Relaxed structures from a DFT study of As substituting for Si at the (110) twin boundary in MnP-type NiSi

They can include metastable forms and reference structures, such as a clean host or a free molecule. Learned potentials proposed many of the starting structures, and made any amorphous part.

A slab (AsNi72Si71), relaxed in r2SCAN with the first 24 atoms held:
144
Lattice="5.5689 6.1081 0 -5.5689 6.1081 0 0 0 37.12" pbc="T T F"
Si -1.821 2.359 17.306
Si -1.821 8.467 17.306
Ni 0.339 1.717 17.931
Ni -2.386 4.613 17.909
Ni 3.183 4.613 17.909
Ni 0.339 7.825 17.931
Si 1.032 3.9 18.268
Si 1.032 10.008 18.268
Si -3.737 6.305 18.835
Si 1.832 6.305 18.835
Ni -0.304 5.476 19.248
Ni -3.089 8.527 19.225
Ni 2.48 8.527 19.225
Ni -0.304 11.584 19.248
Si -0.96 3.261 19.644
Si -0.96 9.369 19.644
Si -1.754 6.962 20.218
Si 3.815 6.962 20.218
Ni -2.452 4.786 20.535
Ni 3.117 4.786 20.535
Ni 0.395 1.574 20.56
Ni 0.395 7.682 20.56
Si -4.607 5.432 21.175
Si 0.962 5.431 21.175
Si -1.678 5.714 6.491
Si 3.891 5.714 6.491
Ni 0.267 0.664 6.888
Ni -2.466 3.626 6.943
Ni 3.103 3.626 6.943
Ni 0.267 6.773 6.888
Si 0.972 2.782 7.089
Si 0.972 8.89 7.089
Si -3.854 5.217 7.543
Si 1.714 5.217 7.543
Ni -3.097 7.354 8.021
Ni 2.472 7.354 8.021
Ni -0.347 4.447 8.071
Ni -0.347 10.555 8.071
Si -0.966 6.738 8.692
Si 4.603 6.738 8.692
Si -1.859 2.967 8.978
Si -1.859 9.075 8.978
Ni 0.361 2.299 9.464
Ni -2.452 5.242 9.476
Ni 3.117 5.242 9.476
Ni 0.361 8.407 9.464
Si 0.935 4.534 9.973
Si 0.935 10.642 9.973
Si -3.68 6.992 10.336
Si 1.889 6.992 10.336
Ni 2.45 3.128 10.918
Ni -0.332 6.24 10.873
Ni 5.237 6.24 10.873
Ni 2.45 9.236 10.918
Si -0.926 2.393 11.379
Si -0.926 8.501 11.379
Si -1.857 4.842 11.763
Si 3.712 4.843 11.763
Ni 0.348 4.103 12.251
Ni -2.438 7.093 12.316
Ni 3.131 7.093 12.316
Ni 0.348 10.211 12.251
Si -4.627 6.368 12.77
Si 0.942 6.368 12.77
Si 1.857 2.696 13.177
Si 1.857 8.804 13.177
Ni -0.329 1.973 13.664
Ni -3.115 4.957 13.698
Ni 2.454 4.957 13.698
Ni -0.329 8.081 13.664
Si -0.923 4.231 14.151
Si -0.923 10.339 14.151
Si -1.835 6.656 14.597
Si 3.734 6.656 14.597
Ni -5.215 5.935 15.037
Ni 0.354 5.935 15.037
Ni -2.43 2.81 15.075
Ni -2.43 8.918 15.075
Si 0.942 2.055 15.608
Si 0.942 8.163 15.608
Si -3.677 4.532 15.966
Si 1.892 4.532 15.966
Ni -0.319 3.791 16.38
Ni -0.319 9.899 16.38
Ni -3.121 6.759 16.514
Ni 2.447 6.759 16.514
Si -0.886 6.076 17
Si 4.683 6.076 16.999
Si 1.897 3.035 21.465
Si 1.897 9.143 21.466
Ni -0.342 3.725 21.957
Ni -0.34 9.831 21.956
Ni -3.105 6.86 22.113
Ni 2.464 6.859 22.115
Si -0.89 1.495 22.505
Si -0.891 7.601 22.506
Si -1.839 5.13 22.866
Si 3.735 5.129 22.858
Ni -2.434 2.904 23.427
Ni -5.213 5.883 23.408
Ni 0.349 5.882 23.415
Ni -2.434 9.011 23.427
Si 0.957 3.627 23.861
Si 0.954 9.74 23.869
Si -3.715 7.317 24.341
Si 1.847 7.321 24.337
Ni -0.329 1.936 24.753
Ni -3.112 5.065 24.797
Ni 2.458 5.065 24.781
Ni -0.336 8.049 24.754
Si -0.92 5.813 25.348
Si 4.643 5.798 25.32
Si -1.847 3.346 25.671
Si -1.861 9.452 25.684
Ni 0.357 4.089 26.118
Ni 0.337 10.185 26.134
Ni -2.442 7.202 26.24
Ni 3.136 7.203 26.221
Si 0.899 1.82 26.717
Si 0.918 7.92 26.704
Si -3.741 5.494 27.075
Si 1.86 5.495 27.071
Ni 2.424 3.25 27.587
Ni -0.279 6.2 27.648
Ni 5.235 6.2 27.625
Ni 2.444 9.358 27.576
Si -0.975 3.981 27.989
Si -0.999 10.115 28.023
Si 3.766 7.649 28.492
Si -1.776 7.675 28.508
Ni 0.305 2.334 28.916
Ni -2.415 5.492 28.872
Ni 0.333 8.498 28.865
Ni 3.094 5.461 28.957
Si -4.508 6.281 29.517
Si 1.76 3.834 29.842
As 0.962 6.322 29.812
Si 1.835 10.039 29.841
Ni -0.333 4.585 30.047
Ni -0.252 10.745 30.038
Ni -3.171 7.86 30.167
Ni 2.398 7.923 30.163
Si -1.435 2.908 30.709
Si -1.546 9.182 30.681

A slab (AsNi72Si71), relaxed in r2SCAN with the first 24 atoms held:
144
Lattice="5.5689 6.1081 0 -5.5689 6.1081 0 0 0 37.12" pbc="T T F"
Si -1.821 2.359 17.306
Si -1.821 8.467 17.306
Ni 0.339 1.717 17.931
Ni -2.386 4.613 17.909
Ni 3.183 4.613 17.909
Ni 0.339 7.825 17.931
Si 1.032 3.9 18.268
Si 1.032 10.008 18.268
Si -3.737 6.305 18.835
Si 1.832 6.305 18.835
Ni -0.304 5.476 19.248
Ni -3.089 8.527 19.225
Ni 2.48 8.527 19.225
Ni -0.304 11.584 19.248
Si -0.96 3.261 19.644
Si -0.96 9.369 19.644
Si -1.754 6.962 20.218
Si 3.815 6.962 20.218
Ni -2.452 4.786 20.535
Ni 3.117 4.786 20.535
Ni 0.395 1.574 20.56
Ni 0.395 7.682 20.56
Si -4.607 5.432 21.175
Si 0.962 5.431 21.175
As 4.277 5.371 6.027
Si -1.638 5.734 6.507
Ni 0.281 0.669 6.896
Ni 3.143 3.603 6.931
Ni -2.447 3.653 6.947
Ni 0.329 6.762 6.896
Si 1.01 2.804 7.087
Si 0.997 8.892 7.103
Si -3.832 5.235 7.544
Si 1.857 5.276 7.54
Ni -0.285 4.46 8.04
Ni -3.081 7.372 8.024
Ni -0.328 10.551 8.085
Ni 2.416 7.438 8.171
Si 4.537 6.726 8.619
Si -0.935 6.762 8.685
Si -1.813 3.002 8.973
Si -1.87 9.102 9.005
Ni 0.365 2.283 9.422
Ni -2.426 5.263 9.47
Ni 3.117 5.264 9.542
Ni 0.331 8.451 9.504
Si 0.937 4.529 9.963
Si 0.96 10.664 9.967
Si -3.675 7.003 10.333
Si 1.849 7 10.37
Ni 5.245 6.244 10.845
Ni 2.441 3.136 10.932
Ni -0.336 6.243 10.871
Ni 2.462 9.237 10.9
Si -0.909 2.391 11.359
Si -0.943 8.499 11.403
Si -1.85 4.837 11.758
Si 3.727 4.844 11.786
Ni 0.354 10.204 12.237
Ni 0.349 4.103 12.251
Ni -2.444 7.091 12.323
Ni 3.137 7.093 12.298
Si -4.636 6.361 12.761
Si 0.937 6.369 12.779
Si 1.853 2.698 13.181
Si 1.867 8.801 13.169
Ni -0.329 1.971 13.657
Ni -3.115 4.956 13.689
Ni 2.454 4.961 13.707
Ni -0.327 8.083 13.679
Si -0.922 4.232 14.149
Si -0.921 10.341 14.147
Si -1.837 6.654 14.599
Si 3.734 6.661 14.591
Ni -5.215 5.937 15.037
Ni 0.352 5.936 15.044
Ni -2.428 2.813 15.076
Ni -2.431 8.917 15.077
Si 0.94 2.055 15.605
Si 0.95 8.164 15.612
Si -3.676 4.535 15.963
Si 1.891 4.53 15.968
Ni -0.319 3.791 16.381
Ni -0.316 9.897 16.373
Ni -3.124 6.76 16.517
Ni 2.451 6.756 16.514
Si -0.889 6.077 17.002
Si 4.685 6.074 17
Si 1.897 3.034 21.468
Si 1.897 9.143 21.467
Ni -0.342 3.723 21.957
Ni -0.342 9.832 21.956
Ni -3.105 6.861 22.112
Ni 2.463 6.86 22.112
Si -0.892 1.495 22.507
Si -0.892 7.603 22.507
Si -1.838 5.13 22.864
Si 3.731 5.13 22.864
Ni -2.436 2.902 23.431
Ni -5.216 5.883 23.407
Ni 0.353 5.883 23.407
Ni -2.435 9.01 23.431
Si 0.954 3.628 23.864
Si 0.953 9.736 23.863
Si -3.719 7.315 24.341
Si 1.85 7.315 24.341
Ni -0.333 1.936 24.758
Ni -3.113 5.062 24.791
Ni 2.456 5.062 24.791
Ni -0.333 8.044 24.758
Si -0.927 5.799 25.323
Si 4.642 5.799 25.323
Si -1.86 3.34 25.685
Si -1.86 9.448 25.685
Ni 0.35 4.076 26.116
Ni 0.35 10.185 26.116
Ni -2.436 7.199 26.231
Ni 3.133 7.199 26.232
Si 0.909 1.817 26.721
Si 0.909 7.925 26.721
Si -3.727 5.487 27.081
Si 1.842 5.487 27.081
Ni 2.44 3.239 27.599
Ni -0.316 6.191 27.611
Ni 5.253 6.191 27.611
Ni 2.439 9.347 27.6
Si -0.971 3.976 27.994
Si -0.971 10.084 27.993
Si -1.796 7.628 28.52
Si 3.774 7.629 28.521
Ni 0.312 2.349 28.909
Ni -2.43 5.445 28.912
Ni 3.139 5.446 28.91
Ni 0.31 8.457 28.911
Si -4.502 6.296 29.512
Si 1.068 6.296 29.511
Si 1.751 3.905 29.874
Si 1.749 10.014 29.875
Ni -0.296 4.686 30.008
Ni -0.298 10.795 30.007
Ni -3.199 7.905 30.16
Ni 2.37 7.906 30.16
Si -1.512 3.048 30.623
Si -1.51 9.154 30.623
